Relaxed structures from a DFT study of interstitial H near the interface of SiO2 on Si0.75Ge0.25(110) strained to Si

They can include metastable forms and reference structures, such as a clean host or a free molecule. Learned potentials proposed many of the starting structures, and made any amorphous part.

A periodic cell (Ge24H7O73Si128, charge -1), relaxed in r2SCAN:
232
Lattice="10.8886 0 0 0 11.5491 0 -0.1192 0.8476 31.2664" pbc="T T T"
Si 6.839 0.15 0.392
Si 1.501 0.327 0.637
Si 7.974 2.197 0.605
Si 1.499 4.114 0.581
Si 7.936 6.042 0.636
Si 2.873 6.045 0.702
Si 1.489 7.907 0.666
Si 2.74 9.888 0.723
Si 2.888 2.229 0.785
Si 8.145 9.839 0.826
Si 6.668 4.109 0.891
Si 6.714 8.011 0.891
Si 0.009 0.307 2.52
Si 9.505 2.214 2.452
Si 0.016 4.134 2.48
Si 9.485 6.028 2.465
Si 5.526 0.233 2.566
Ge 0.022 7.943 2.573
Si 4.034 6.037 2.736
Si 9.563 9.914 2.653
Si 4.06 9.96 2.674
Si 4.115 2.099 2.756
Ge 5.379 4.101 2.841
Ge 5.385 7.988 2.821
Si 1.256 0.268 4.543
Si 6.767 0.289 4.545
Si 8.165 2.181 4.456
Si 1.31 4.146 4.487
Si 8.198 6.042 4.496
Ge 2.651 2.182 4.602
Si 2.672 6.043 4.617
Si 1.324 7.946 4.601
Ge 2.678 9.907 4.6
Ge 8.185 9.916 4.61
Si 6.865 4.119 4.662
Si 6.834 7.95 4.68
Si 10.86 0.243 6.505
Si 5.475 0.257 6.519
Ge 9.47 2.164 6.47
Ge -0.008 4.139 6.486
Si 4.095 6.04 6.507
Si 9.514 6.084 6.455
Si -0.015 7.984 6.536
Si 4.09 9.903 6.547
Ge 4.083 2.2 6.572
Si 5.478 4.137 6.556
Si 5.441 7.974 6.574
Si 9.517 9.89 6.58
Ge 8.134 6.061 8.413
Ge 1.35 0.268 8.467
Si 6.791 0.265 8.467
Si 2.711 2.219 8.518
Si 8.133 2.185 8.46
Si 1.34 4.104 8.474
Si 6.784 4.1 8.49
Ge 2.722 6.049 8.469
Si 1.344 7.997 8.468
Si 6.757 8.006 8.525
Si 2.746 9.876 8.489
Si 8.152 9.9 8.497
Si 9.491 2.187 10.39
Si -0.008 4.085 10.404
Si 4.08 6.086 10.425
Ge 9.548 6.063 10.393
Si 0.022 8.021 10.425
Si 9.516 9.902 10.413
Si -0.029 11.821 10.435
Ge 5.412 11.816 10.431
Si 4.016 2.202 10.457
Ge 5.422 4.125 10.454
Si 5.435 7.987 10.478
Si 4.039 9.864 10.462
Si 8.135 2.194 12.32
Si 1.319 4.103 12.349
Ge 2.678 6.067 12.347
Si 2.683 2.19 12.39
Si 6.784 4.097 12.411
Ge 8.14 6.056 12.383
Si 1.309 8.023 12.404
Si 6.746 7.995 12.437
Si 2.712 9.903 12.414
Ge 8.165 9.902 12.386
Si 1.347 11.808 12.357
Si 6.775 11.837 12.395
Si 4.056 2.175 14.304
Ge 9.518 2.221 14.256
Si 5.426 4.077 14.33
Si 0.009 4.155 14.297
Ge 4.099 6.071 14.327
Si 9.529 6.068 14.312
Ge 0.017 11.786 14.347
Si 5.42 11.83 14.321
Si -0.028 7.986 14.354
Si 5.427 8.037 14.397
Si 4.032 9.924 14.39
Si 9.485 9.87 14.377
Si 1.454 4.103 16.157
Ge 8.078 6.06 16.208
Si 2.776 2.171 16.264
Ge 8.199 2.2 16.277
Si 6.736 4.098 16.27
Si 2.726 6.04 16.259
Si 8.079 9.914 16.266
Si 6.754 11.832 16.258
Si 1.348 11.853 16.339
Ge 1.304 7.979 16.366
Si 6.691 8.025 16.395
Si 2.711 9.929 16.382
Si 0.186 4.2 18.075
Si 9.514 5.945 18.068
Si 4.111 2.186 18.217
Si 9.66 2.334 18.189
Si 5.435 4.118 18.238
Si 4.028 6.002 18.197
Si 9.403 9.974 18.179
Si 5.455 11.805 18.219
Si 10.663 7.981 18.258
Si -0.041 11.818 18.266
Si 5.285 7.954 18.373
Si 4 9.985 18.39
H 3.19 2.173 19.394
O 8.629 2.761 19.408
O 8.604 5.51 19.382
O 1.042 4.344 19.496
O 3.079 6.024 19.545
O 6.439 11.747 19.543
O 6.381 4.117 19.597
O 8.519 10.104 19.573
O 0.849 11.59 19.634
O 6.081 7.673 19.812
O 3.128 10.291 19.771
Si 7.956 4.136 19.954
Si 1.907 5.357 20.426
Si 0.274 7.936 20.54
Si 7.419 10.864 20.476
Si 1.77 10.662 20.593
O 1 6.556 21.019
O 1.082 9.262 21.012
H 9.841 7.975 21.192
Si 6.094 8.195 21.34
O 6.627 9.724 21.309
O 8.232 4.135 21.52
O 8.083 11.886 21.535
O 2.534 4.538 21.654
O 4.618 8.226 22.021
O 1.953 11.486 21.959
O 6.979 7.217 22.3
O 3.096 2.127 22.576
O 4.974 3.988 22.579
Si 3.374 3.713 22.73
Si 7.711 0.833 23.031
O 6.621 2.016 23.022
Si 8.716 4.604 22.969
O 9.18 6.163 23.018
Si 2.092 1.005 23.165
O 9.969 3.723 23.449
Si 8.102 7.287 23.488
Si 6.086 3.411 23.624
Si 4.447 8.346 23.633
O 8.418 8.882 23.632
O 0.725 1.714 23.67
O 9.055 1.274 23.78
O 7.027 11.175 23.825
O 7.372 4.371 23.867
O 3.207 9.29 24.008
Si 10.216 2.306 24.2
O 2.939 4.094 24.249
O 4.13 6.871 24.239
O 5.829 8.93 24.26
Si 7.242 9.711 24.428
O 2.721 11.801 24.454
O 0.804 10.132 24.849
O 5.313 3.245 25.047
H 0.347 9.303 25.009
Si 2.405 10.303 24.991
O 7.832 6.88 25.051
Si 3.869 3.796 25.555
O 10.096 2.568 25.799
Si 3.595 6.682 25.764
O 1.981 6.87 25.823
O 7.649 9.874 25.978
O 10.289 7.233 26.134
O 9.091 4.935 26.34
O 4.017 5.221 26.318
Si 8.816 6.53 26.301
O 3.164 2.687 26.471
O 2.894 10.085 26.519
O 4.299 7.843 26.623
H 6.87 12.191 26.711
Si 0.811 7.054 26.925
Si 9.436 3.481 26.971
O 5.348 10.243 27.143
Si 6.854 10.778 27.086
Si 4.072 9.296 27.305
O 8.097 2.852 27.635
O 8.132 7.094 27.642
O 1.282 1.353 27.81
O 1.165 8.338 27.829
Si 2.571 2.319 27.923
O 0.778 5.827 27.944
O 10.446 3.615 28.227
O 7.518 10.55 28.539
O 9.819 9.342 28.634
O 2.135 3.698 28.654
O 9.814 11.944 28.651
O 3.69 1.555 28.799
Si 0.749 4.503 28.847
O 7.175 5.007 28.765
O 3.859 8.972 28.877
Si 7.418 3.433 29
Si 7.37 6.581 28.971
Si 0.488 9.175 29.026
Si 0.502 12.122 28.995
O 5.905 7.263 29.072
O 1.166 10.644 29.116
O 5.945 2.805 29.173
Si 8.987 10.631 29.169
Si 4.706 2.108 29.934
Si 4.755 8.061 29.886
H 7.42 0.93 30.281
O 8.391 3.273 30.297
O 8.276 6.903 30.288
O 0.641 1.333 30.419
O 0.546 4.872 30.404
O 0.617 8.484 30.477
O 3.777 7.022 30.659
O 3.89 3.183 30.833
O 9.031 10.53 30.776
H 3.506 10.717 30.81
O 5.204 0.928 30.902
O 5.498 9.042 30.926
H 5.594 5.014 31.02

A periodic cell (Ge24H7O73Si128, net moment 1 μB), relaxed in r2SCAN:
232
Lattice="10.8886 0 0 0 11.5491 0 -0.1192 0.8476 31.2664" pbc="T T T"
Si 1.42 0.347 0.35
Si 1.49 4.093 0.521
Si 7.936 6.082 0.638
Si 1.426 7.9 0.633
H 10.847 0.352 0.711
Si 7.919 2.143 0.659
Si 2.834 6.04 0.682
Si 2.62 9.911 0.735
Si 6.602 0.206 0.839
Si 2.828 2.188 0.785
Si 6.702 8.058 0.826
Si 8.087 9.96 0.77
Si 6.666 4.122 0.852
Si -0.009 4.116 2.444
Si 9.46 2.201 2.511
Si 9.457 6.016 2.476
Ge 10.875 7.937 2.569
Si 9.497 9.903 2.645
Si 3.999 6.053 2.717
Si 3.926 9.921 2.701
Si 5.322 0.236 2.776
Si 10.788 0.292 2.823
Si 4.006 2.159 2.782
Ge 5.36 4.113 2.814
Ge 5.357 8.016 2.775
Si 8.118 2.196 4.501
Si 1.26 4.157 4.486
Si 8.155 6.038 4.502
Si 6.751 0.281 4.623
Si 2.643 6.045 4.613
Si 1.268 7.937 4.617
Ge 8.138 9.886 4.622
Si 1.234 0.264 4.717
Ge 2.595 2.201 4.664
Si 6.806 4.127 4.677
Si 6.769 7.937 4.676
Ge 2.622 9.889 4.673
Ge 9.436 2.17 6.509
Ge 10.841 4.149 6.496
Si 4.044 6.039 6.525
Si 9.462 6.084 6.471
Si 10.813 0.243 6.628
Si 5.43 0.253 6.571
Ge 4.052 2.208 6.611
Si 5.438 4.147 6.583
Si 5.403 7.96 6.592
Si 10.832 7.973 6.559
Si 4.059 9.889 6.592
Si 9.479 9.882 6.598
Ge 8.103 6.057 8.438
Si 6.767 0.263 8.5
Si 8.098 2.19 8.492
Si 1.305 4.104 8.488
Si 6.749 4.103 8.517
Ge 2.686 6.047 8.492
Si 1.308 7.993 8.489
Si 6.725 7.997 8.541
Si 2.711 9.87 8.527
Si 8.117 9.891 8.515
Ge 1.322 0.265 8.556
Si 2.677 2.22 8.553
Si 9.466 2.187 10.415
Si -0.034 4.083 10.422
Si 4.052 6.083 10.445
Ge 9.524 6.06 10.411
Si -0.005 8.018 10.447
Si 9.491 9.897 10.431
Si 3.992 2.203 10.484
Ge 5.396 4.125 10.484
Si 5.408 7.982 10.495
Si 4.016 9.859 10.489
Ge 5.383 11.814 10.457
Si 10.828 11.819 10.499
Si 8.113 2.193 12.339
Si 2.664 2.188 12.416
Si 1.302 4.1 12.362
Si 6.765 4.095 12.436
Ge 2.658 6.063 12.368
Ge 8.119 6.052 12.396
Si 1.292 8.019 12.42
Si 6.727 7.99 12.45
Si 2.69 9.899 12.438
Ge 8.143 9.898 12.4
Si 1.328 11.806 12.403
Si 6.757 11.834 12.412
Si 4.045 2.174 14.324
Ge 9.506 2.218 14.265
Si -0.005 4.152 14.308
Ge 4.088 6.066 14.342
Si 9.518 6.064 14.314
Si 5.405 11.826 14.334
Si 5.414 4.075 14.359
Si -0.04 7.981 14.367
Si 5.412 8.034 14.409
Si 4.019 9.921 14.404
Si 9.475 9.867 14.384
Ge 0.003 11.784 14.385
Si 1.449 4.1 16.163
Ge 8.068 6.06 16.2
Si 2.771 2.171 16.286
Ge 8.186 2.196 16.279
Si 6.728 4.098 16.299
Si 2.723 6.034 16.275
Si 8.07 9.91 16.265
Si 6.745 11.829 16.263
Ge 1.304 7.973 16.371
Si 6.682 8.023 16.4
Si 2.703 9.925 16.393
Si 1.345 11.851 16.368
Si 9.514 5.953 18.047
Si 0.175 4.198 18.073
Si 4.109 2.187 18.24
Si 9.654 2.327 18.182
Si 4.026 6.001 18.218
Si 9.409 9.963 18.166
Si 5.445 11.801 18.221
Si 5.438 4.12 18.282
Si 10.673 7.978 18.26
Si -0.047 11.813 18.288
Si 5.286 7.953 18.381
Si 3.993 9.98 18.397
O 8.572 5.527 19.337
H 3.182 2.161 19.412
O 8.594 2.76 19.37
O 1.031 4.346 19.492
O 8.507 10.069 19.546
O 6.438 11.735 19.536
O 6.379 4.127 19.649
O 3.068 6.03 19.556
O 0.831 11.585 19.663
O 6.102 7.682 19.81
O 3.115 10.287 19.773
Si 7.971 4.147 19.938
Si 1.896 5.352 20.43
Si 0.273 7.933 20.547
Si 7.433 10.855 20.453
Si 1.766 10.657 20.609
O 0.987 6.547 21.031
O 1.081 9.256 21.033
H 9.831 7.981 21.182
Si 6.112 8.206 21.336
O 6.653 9.731 21.318
O 8.391 4.154 21.473
O 8.133 11.887 21.477
O 2.522 4.513 21.645
O 4.628 8.25 21.999
O 1.972 11.48 21.975
O 6.985 7.233 22.316
O 5.001 4.005 22.505
O 3.151 2.115 22.581
Si 3.409 3.708 22.7
O 6.676 2.057 22.925
Si 8.803 4.649 22.933
Si 7.756 0.865 22.957
O 9.223 6.22 23.018
Si 2.133 1.005 23.172
Si 6.149 3.456 23.525
O 10.039 3.779 23.479
Si 8.105 7.299 23.503
Si 4.449 8.373 23.606
O 9.102 1.316 23.695
O 0.774 1.738 23.669
O 8.414 8.893 23.683
O 7.424 4.423 23.767
O 7.066 11.22 23.768
O 3.182 9.281 23.983
Si 10.255 2.326 24.171
O 3.012 4.105 24.227
O 4.159 6.889 24.207
O 5.808 9.002 24.244
Si 7.231 9.767 24.411
O 2.745 11.796 24.471
H 0.393 9.271 24.822
O 0.812 10.13 24.905
O 5.433 3.322 24.975
Si 2.419 10.295 24.993
O 7.815 6.851 25.054
Si 3.988 3.83 25.501
Si 3.639 6.703 25.735
O 10.091 2.522 25.778
O 2.029 6.94 25.821
O 7.583 9.987 25.973
O 10.291 7.116 26.075
O 4.062 5.244 26.292
Si 8.804 6.463 26.283
O 3.407 2.66 26.417
O 9.04 4.865 26.354
H 6.519 0.717 26.462
O 2.937 10.048 26.513
O 4.39 7.845 26.582
Si 0.808 6.988 26.879
Si 9.441 3.416 26.96
Si 6.757 10.933 27.016
Si 4.093 9.253 27.318
O 5.371 10.204 27.345
O 1.499 1.223 27.474
O 8.11 2.781 27.649
O 8.155 7.046 27.644
Si 2.725 2.236 27.799
O 0.87 5.703 27.823
O 0.986 8.248 27.856
O 10.482 3.531 28.196
O 7.558 11.046 28.414
O 2.208 3.586 28.539
O 9.988 12.072 28.514
O 3.799 1.464 28.742
O 9.695 9.484 28.681
Si 0.706 12.091 28.706
Si 0.831 4.399 28.752
O 7.412 4.957 28.939
O 3.804 8.823 28.858
Si 7.45 3.357 29.016
Si 7.436 6.556 29.001
Si 0.366 9.175 29
O 1.188 10.57 28.971
O 5.915 2.887 29.13
O 5.922 7.138 29.095
Si 9.003 10.9 29.069
Si 4.768 2.053 29.892
Si 4.757 7.973 29.861
O 1.131 1.419 29.989
O 8.308 2.907 30.333
O 0.624 4.81 30.306
O 8.316 6.994 30.306
O 0.47 8.55 30.486
O 3.8 6.961 30.693
O 8.899 10.976 30.68
O 5.494 0.902 30.771
O 5.5 9.019 30.846
O 3.891 2.983 30.886
H 3.472 10.79 30.878
H 5.574 4.978 30.998

A periodic cell (Ge24H7O73Si128, net moment 1 μB), relaxed in r2SCAN:
232
Lattice="10.8886 0 0 0 11.5491 0 -0.1192 0.8476 31.2664" pbc="T T T"
Si 1.503 0.329 0.621
Si 7.936 2.254 0.622
Si 1.496 4.113 0.553
Si 7.948 6.067 0.62
Si 1.469 7.903 0.646
Si 6.728 0.197 0.651
Si 2.862 6.044 0.685
Si 2.728 9.883 0.696
Si 2.894 2.227 0.759
Si 8.121 9.823 0.812
Si 6.637 4.164 0.869
Si 6.678 8.009 0.866
Si 9.492 2.213 2.449
Si 0.008 0.315 2.499
Si 0.013 4.132 2.457
Si 9.482 6.031 2.456
Ge 0.016 7.947 2.559
Si 9.555 9.929 2.634
Si 5.434 0.232 2.712
Si 4.086 2.15 2.749
Si 4.014 6.043 2.724
Si 4.024 9.918 2.663
Ge 5.382 4.125 2.84
Ge 5.385 7.978 2.818
Si 1.245 0.272 4.534
Si 8.166 2.196 4.46
Si 1.299 4.15 4.476
Si 8.201 6.045 4.492
Si 6.794 0.29 4.598
Ge 2.641 2.184 4.615
Si 2.661 6.047 4.61
Si 1.309 7.952 4.596
Ge 2.665 9.912 4.61
Ge 8.191 9.905 4.605
Si 6.861 4.13 4.665
Si 6.83 7.948 4.679
Si 10.859 0.245 6.504
Si 5.461 0.259 6.542
Ge 9.472 2.169 6.473
Ge -0.006 4.142 6.485
Si 4.084 6.044 6.504
Si 9.512 6.086 6.454
Si -0.016 7.985 6.539
Ge 4.08 2.208 6.579
Si 5.473 4.146 6.558
Si 5.436 7.974 6.573
Si 4.084 9.902 6.551
Si 9.519 9.89 6.579
Ge 8.134 6.063 8.414
Ge 1.348 0.27 8.468
Si 6.793 0.267 8.477
Si 2.707 2.221 8.523
Si 8.129 2.19 8.461
Si 1.339 4.107 8.476
Si 6.78 4.105 8.491
Ge 2.72 6.051 8.472
Si 1.342 7.998 8.471
Si 6.755 8.006 8.523
Si 2.741 9.877 8.493
Si 8.15 9.9 8.495
Si 9.49 2.189 10.39
Si -0.009 4.088 10.405
Si 4.079 6.087 10.429
Ge 9.546 6.064 10.396
Si 0.02 8.022 10.427
Si 9.515 9.903 10.412
Si -0.032 11.823 10.435
Ge 5.41 11.817 10.437
Si 4.016 2.204 10.459
Ge 5.421 4.127 10.457
Si 5.434 7.988 10.477
Si 4.039 9.865 10.463
Si 8.135 2.195 12.32
Si 1.32 4.104 12.349
Si 2.682 2.191 12.391
Si 6.785 4.098 12.413
Ge 2.679 6.067 12.351
Ge 8.138 6.056 12.385
Si 1.31 8.023 12.405
Si 6.747 7.995 12.435
Si 2.711 9.903 12.414
Ge 8.164 9.902 12.386
Si 1.347 11.809 12.356
Si 6.777 11.837 12.397
Si 4.057 2.176 14.303
Ge 9.521 2.221 14.255
Si 5.426 4.077 14.331
Si 0.01 4.155 14.296
Ge 4.101 6.071 14.331
Si 9.531 6.068 14.311
Ge 0.018 11.786 14.347
Si 5.42 11.83 14.321
Si -0.026 7.985 14.355
Si 5.428 8.037 14.395
Si 4.033 9.924 14.388
Si 9.487 9.87 14.376
Si 1.456 4.103 16.156
Ge 8.08 6.059 16.204
Si 2.778 2.172 16.263
Ge 8.201 2.2 16.275
Si 6.739 4.097 16.27
Si 2.728 6.04 16.264
Si 8.08 9.915 16.263
Si 6.755 11.833 16.256
Si 1.352 11.853 16.337
Ge 1.307 7.978 16.366
Si 6.694 8.025 16.391
Si 2.713 9.929 16.379
Si 0.19 4.2 18.076
Si 9.517 5.945 18.065
Si 4.112 2.186 18.217
Si 9.665 2.333 18.187
Si 5.44 4.116 18.241
Si 4.033 6 18.203
Si 9.408 9.976 18.176
Si 5.455 11.805 18.217
Si 10.664 7.981 18.256
Si -0.036 11.818 18.264
Si 5.29 7.953 18.369
Si 4.004 9.982 18.385
H 3.187 2.174 19.39
O 8.63 2.759 19.401
O 8.603 5.51 19.374
O 1.048 4.345 19.494
O 6.442 11.748 19.539
O 6.384 4.114 19.601
O 3.092 6.014 19.554
O 8.525 10.11 19.569
O 0.856 11.592 19.63
O 6.095 7.68 19.804
O 3.128 10.281 19.764
Si 7.961 4.134 19.95
Si 1.911 5.355 20.43
Si 0.276 7.935 20.537
Si 7.425 10.87 20.472
Si 1.774 10.659 20.588
O 1.004 6.557 21.017
O 1.078 9.264 21.011
H 9.84 7.972 21.187
Si 6.106 8.201 21.331
O 6.639 9.729 21.309
O 8.253 4.134 21.514
O 8.087 11.895 21.53
O 2.525 4.536 21.666
O 4.628 8.23 22.01
O 1.967 11.479 21.955
O 6.987 7.225 22.298
O 3.108 2.123 22.576
O 4.972 3.997 22.586
Si 3.374 3.709 22.735
Si 7.712 0.841 23.024
O 6.617 2.02 23.02
Si 8.728 4.608 22.964
O 9.187 6.169 23.02
Si 2.1 1.001 23.157
O 9.981 3.732 23.457
Si 8.105 7.288 23.487
Si 6.092 3.419 23.621
Si 4.455 8.348 23.619
O 0.728 1.709 23.653
O 8.423 8.882 23.655
O 9.052 1.286 23.779
O 7.035 11.18 23.823
O 7.381 4.375 23.857
O 3.207 9.283 23.994
Si 10.225 2.306 24.188
O 4.144 6.87 24.226
O 2.939 4.076 24.261
O 5.827 8.939 24.26
Si 7.241 9.718 24.431
O 2.715 11.798 24.456
O 0.797 10.115 24.83
H 0.367 9.258 24.854
O 7.827 6.869 25.049
Si 2.398 10.293 24.971
O 5.331 3.261 25.054
Si 3.883 3.799 25.558
Si 3.604 6.69 25.747
O 10.12 2.555 25.795
O 1.992 6.908 25.801
O 7.622 9.896 25.992
O 10.289 7.203 26.129
O 9.087 4.915 26.34
O 4.007 5.229 26.319
Si 8.814 6.509 26.287
O 3.211 2.686 26.5
O 2.877 10.069 26.506
O 4.317 7.846 26.61
H 6.79 12.226 26.642
Si 0.82 7.04 26.904
Si 9.458 3.466 26.96
Si 6.814 10.826 27.064
O 5.325 10.258 27.181
Si 4.058 9.292 27.291
O 8.122 2.837 27.638
O 8.13 7.067 27.636
O 1.315 1.329 27.804
O 1.129 8.311 27.843
Si 2.604 2.295 27.934
O 0.844 5.784 27.892
O 10.463 3.603 28.222
O 7.496 10.689 28.529
O 9.78 9.354 28.624
O 9.824 11.966 28.642
O 2.155 3.655 28.696
O 3.708 1.514 28.825
Si 0.776 4.486 28.827
O 7.177 4.987 28.807
O 3.83 8.947 28.861
Si 7.434 3.414 28.991
Si 7.369 6.57 28.963
Si 0.45 9.164 29.019
Si 0.515 12.116 28.982
O 5.901 7.246 29.067
O 1.144 10.626 29.119
Si 8.974 10.662 29.132
O 5.986 2.734 29.165
Si 4.742 2.07 29.937
Si 4.736 8.042 29.859
O 8.368 3.2 30.314
O 8.279 6.916 30.276
O 0.648 1.331 30.407
O 0.549 4.887 30.377
O 0.558 8.486 30.48
O 3.768 7.003 30.646
H 7.64 0.946 30.748
O 8.975 10.575 30.748
H 3.511 10.723 30.794
O 5.285 0.899 30.903
O 3.946 3.144 30.854
O 5.47 9.032 30.904
H 5.563 5.052 31.001

A periodic cell (Ge24H7O73Si128, net moment 1 μB), relaxed in r2SCAN:
232
Lattice="10.8886 0 0 0 11.5491 0 -0.1192 0.8476 31.2664" pbc="T T T"
Si 1.454 4.096 0.519
Si 1.49 0.341 0.603
Si 7.994 6.077 0.628
Si 2.887 2.237 0.735
Si 2.847 6.024 0.673
Si 1.48 7.911 0.67
Si 2.737 9.902 0.707
Si 6.694 0.285 0.8
Si 6.72 8.027 0.834
Si 8.069 9.941 0.789
Si 8.032 2.191 0.918
Si 6.753 4.114 0.852
Si 0.026 0.309 2.526
Si 0.032 4.138 2.484
Si 9.509 6.037 2.472
Ge 0.023 7.968 2.581
Si 9.538 9.941 2.613
Si 5.377 0.263 2.726
Si 4.054 2.189 2.749
Si 9.546 2.217 2.653
Si 4.016 6.042 2.712
Si 4.003 9.925 2.695
Ge 5.412 4.131 2.792
Ge 5.386 7.993 2.776
Si 1.306 4.17 4.503
Si 8.2 6.051 4.494
Si 1.258 0.271 4.557
Si 6.787 0.303 4.601
Ge 2.633 2.204 4.626
Si 8.178 2.201 4.581
Si 2.676 6.06 4.617
Si 1.308 7.957 4.62
Ge 2.665 9.908 4.646
Ge 8.183 9.914 4.597
Si 6.857 4.134 4.66
Si 6.822 7.953 4.658
Si 10.858 0.251 6.523
Ge -0.012 4.153 6.505
Si 4.09 6.053 6.515
Si 9.502 6.092 6.465
Si 5.465 0.263 6.552
Ge 4.083 2.213 6.583
Ge 9.474 2.174 6.57
Si 5.474 4.152 6.558
Si -0.025 7.987 6.554
Si 5.445 7.978 6.571
Si 4.093 9.903 6.573
Si 9.513 9.897 6.579
Ge 8.131 6.065 8.426
Ge 1.351 0.269 8.481
Si 6.793 0.27 8.491
Si 2.706 2.224 8.527
Si 8.127 2.194 8.529
Si 1.341 4.113 8.488
Si 6.778 4.107 8.499
Ge 2.721 6.058 8.481
Si 1.339 8.001 8.482
Si 6.758 8.01 8.526
Si 2.743 9.876 8.508
Si 8.151 9.905 8.5
Si 9.494 2.19 10.437
Si -0.007 4.089 10.419
Si 4.078 6.09 10.438
Ge 9.547 6.064 10.404
Si 0.019 8.022 10.437
Si 9.516 9.904 10.419
Si -0.03 11.822 10.448
Ge 5.406 11.817 10.445
Si 4.014 2.205 10.464
Ge 5.417 4.129 10.461
Si 5.435 7.99 10.48
Si 4.039 9.864 10.475
Si 2.682 2.188 12.396
Si 8.134 2.194 12.354
Si 1.323 4.103 12.36
Si 6.782 4.096 12.416
Ge 2.678 6.068 12.36
Ge 8.137 6.054 12.389
Si 1.309 8.022 12.414
Si 6.747 7.994 12.437
Si 2.71 9.9 12.423
Ge 8.163 9.902 12.39
Si 1.347 11.806 12.369
Si 6.776 11.836 12.405
Si 4.056 2.171 14.308
Ge 9.519 2.218 14.284
Si 5.424 4.073 14.331
Si 0.009 4.152 14.305
Ge 4.1 6.068 14.339
Si 9.531 6.063 14.313
Si 5.42 11.826 14.327
Si -0.03 7.982 14.36
Si 5.429 8.033 14.397
Si 4.033 9.92 14.393
Si 9.485 9.867 14.38
Ge 0.015 11.782 14.357
Si 1.452 4.099 16.164
Ge 8.084 6.052 16.205
Si 2.769 2.164 16.263
Ge 8.201 2.193 16.303
Si 6.74 4.091 16.264
Si 2.721 6.036 16.268
Si 8.084 9.909 16.27
Si 1.344 11.846 16.349
Si 6.757 11.826 16.26
Ge 1.302 7.974 16.369
Si 6.699 8.017 16.389
Si 2.708 9.923 16.377
Si 0.189 4.192 18.086
Si 9.519 5.94 18.066
Si 4.104 2.176 18.212
Si 9.663 2.328 18.217
Si 5.428 4.106 18.219
Si 4.028 5.991 18.202
Si 9.407 9.965 18.188
Si 5.45 11.797 18.212
Si 10.669 7.972 18.266
Si -0.038 11.809 18.285
Si 5.29 7.941 18.355
Si 4.009 9.967 18.369
H 3.185 2.168 19.391
O 8.645 2.767 19.444
O 8.593 5.513 19.369
O 1.052 4.336 19.502
O 6.435 11.746 19.536
O 6.373 4.101 19.576
O 3.105 5.995 19.567
O 8.507 10.088 19.572
O 0.863 11.576 19.646
O 3.133 10.247 19.75
O 6.092 7.676 19.795
Si 7.943 4.143 19.947
Si 1.924 5.335 20.44
Si 0.29 7.917 20.547
Si 7.411 10.861 20.468
Si 1.792 10.634 20.585
O 1.022 6.54 21.032
O 1.089 9.248 21.024
H 9.855 7.953 21.196
Si 6.087 8.197 21.319
O 6.611 9.73 21.307
O 8.17 4.185 21.519
O 8.085 11.885 21.52
O 2.536 4.501 21.67
O 2.032 11.453 21.946
O 4.605 8.211 21.993
O 6.976 7.224 22.286
O 3.174 2.095 22.597
O 4.993 4.013 22.605
Si 3.4 3.692 22.742
Si 8.721 4.622 22.95
Si 7.721 0.845 23.011
O 6.642 2.037 23.014
O 9.185 6.182 23.024
Si 2.141 0.978 23.144
O 9.991 3.723 23.352
Si 8.1 7.309 23.464
O 0.754 1.705 23.563
Si 6.116 3.427 23.633
Si 4.426 8.337 23.6
O 8.406 8.907 23.615
O 9.073 1.28 23.757
O 7.023 11.197 23.812
O 7.41 4.373 23.894
O 3.18 9.27 23.986
Si 10.259 2.31 24.1
O 4.11 6.859 24.211
O 5.802 8.946 24.224
O 2.948 4.051 24.268
Si 7.215 9.725 24.396
O 2.692 11.775 24.475
H 0.326 9.251 24.941
O 0.773 10.096 24.85
O 7.824 6.927 25.037
Si 2.375 10.265 24.982
O 5.349 3.256 25.062
Si 3.898 3.786 25.563
O 10.21 2.604 25.703
Si 3.609 6.682 25.746
O 2.002 6.923 25.867
O 7.582 9.893 25.963
O 10.293 7.322 26.127
O 9.223 4.999 26.199
Si 8.841 6.57 26.249
O 4.012 5.221 26.316
O 3.245 2.672 26.517
O 2.855 10.001 26.515
H 6.711 12.232 26.537
O 4.375 7.832 26.57
Si 9.45 3.521 26.794
Si 0.795 7.048 26.931
Si 6.773 10.849 27.007
O 7.98 2.955 27.209
O 5.295 10.267 27.187
Si 4.068 9.251 27.285
O 8.136 7.006 27.629
O 1.329 1.283 27.755
O 0.723 5.735 27.845
Si 2.589 2.277 27.925
O 1.088 8.261 27.945
O 10.318 3.566 28.187
O 7.485 10.786 28.457
O 9.85 12.004 28.565
Si 7.315 3.313 28.651
O 2.052 3.624 28.653
O 9.729 9.394 28.675
O 5.755 2.963 28.827
Si 0.666 4.444 28.793
O 3.873 8.839 28.842
O 3.652 1.5 28.874
O 7.475 4.884 28.933
Si 7.444 6.494 28.991
Si 0.54 12.097 28.952
O 5.922 7.055 29.083
Si 0.393 9.16 29.075
O 1.132 10.603 29.126
Si 8.943 10.746 29.095
H 9.009 2.134 29.502
O 8.112 2.401 29.744
Si 4.767 2.169 29.842
Si 4.782 7.936 29.843
O 8.329 6.96 30.279
O 0.633 1.329 30.372
O 0.47 4.841 30.351
O 0.475 8.526 30.552
O 5.608 1.099 30.707
O 3.793 6.947 30.664
O 8.896 10.831 30.699
O 5.544 8.963 30.829
H 3.582 10.771 30.846
O 3.968 3.15 30.852
H 5.707 4.927 30.963
